Relaxed surfaces of Hf2Nb2Fe4Si4Ge3 (Cmm2)

Miller indices refer to the conventional cell with roughly a = 7.4 Å, b = 7.4 Å, c = 8.3 Å. A slab's termination, or an adsorbate's site, needn't be the most stable one. Unless it was free, the lattice is the bulk crystal's, which may come from another functional.

A (001) slab (16 Fe, 12 Ge, 8 Hf, 8 Nb and 16 Si atoms, net moment 0.2 μB), relaxed in r2SCAN with the first 22 atoms held:
60
Lattice="5.1069 0 0 -0.0708 10.2135 0 0 0 33.2726" pbc="T T F"
Si 3.85 1.248 13.862
Si 1.221 3.859 13.862
Si 3.815 6.355 13.862
Si 1.186 8.965 13.862
Nb 1.302 1.311 14.554
Nb 3.769 3.795 14.554
Nb 1.267 6.418 14.554
Nb 3.734 8.902 14.554
Ge 2.553 0 16.62
Ge -0.018 2.553 16.62
Ge 2.518 5.107 16.62
Ge -0.053 7.66 16.62
Ge 2.536 2.553 16.652
Ge 2.5 7.66 16.652
Hf 3.787 1.311 18.841
Hf 1.285 3.796 18.841
Hf 3.752 6.418 18.841
Hf 1.249 8.903 18.841
Si 1.248 1.256 19.697
Si 3.824 3.85 19.697
Si 1.212 6.363 19.697
Si 3.788 8.957 19.697
Ge 4.669 7.275 7.027
Ge 1.358 6.239 8.295
Ge 3.726 9.153 8.309
Hf 1.189 8.905 9.639
Hf 3.795 6.404 9.707
Hf 3.843 1.209 9.869
Hf 1.255 3.903 9.864
Si 1.284 1.277 10.485
Si 3.812 3.818 10.487
Si 1.224 6.43 10.718
Si 3.751 8.895 10.726
Fe 0.02 0.032 12.168
Fe 2.53 0.03 12.186
Fe -0.007 2.549 12.176
Fe 2.546 2.557 12.183
Fe 2.54 5.081 12.177
Fe 5.053 5.068 12.181
Fe 5.047 7.662 12.229
Fe 2.492 7.658 12.252
Fe 2.53 2.555 21.242
Fe 5.076 2.558 21.258
Fe 2.551 5.141 21.313
Fe 5.044 5.157 21.35
Fe -0.045 7.665 21.336
Fe 2.509 7.654 21.344
Fe 2.458 10.165 21.296
Fe -0.046 10.168 21.353
Si 3.793 1.33 22.785
Si 1.254 3.784 22.781
Si 3.779 6.388 23.098
Si 1.259 8.929 23.098
Nb 3.817 9.047 23.537
Nb 1.225 6.287 23.553
Nb 1.278 1.329 23.689
Nb 3.799 3.767 23.739
Ge 4.019 1.124 25.182
Ge 1.186 4.093 25.172
Ge 2.059 2.07 26.292

A (001) slab (8 Fe, 6 Ge, 4 Hf, 4 Nb and 8 Si atoms, net moment 1.1 μB), relaxed in r2SCAN with the first 13 atoms held:
30
Lattice="5.1069 0 0 0.0354 5.1068 0 0 0 31.0521" pbc="T T F"
Nb 3.804 1.311 12.334
Nb 1.338 3.795 12.334
Ge 2.553 0 14.4
Ge 0.018 2.553 14.4
Ge 2.571 2.553 14.432
Hf 1.32 1.311 16.62
Hf 3.822 3.796 16.62
Si 3.859 1.256 17.476
Si 1.283 3.85 17.476
Fe 0 0 19.098
Fe 2.553 0 19.09
Fe 0.018 2.553 19.09
Fe 2.571 2.553 19.108
Hf 1.279 1.27 7.759
Hf 3.864 3.837 7.759
Si 3.831 1.285 8.284
Si 1.312 3.822 8.284
Fe 0 0 9.935
Fe 2.553 0 9.964
Fe 0.018 2.553 9.964
Fe 2.571 2.553 9.988
Si 1.252 1.243 11.615
Si 3.89 3.863 11.615
Si 1.255 1.247 20.773
Si 3.887 3.86 20.773
Nb 3.809 1.306 21.41
Nb 1.333 3.8 21.41
Ge 2.553 0 23.328
Ge 0.018 2.553 23.328
Ge 2.571 2.553 23.851
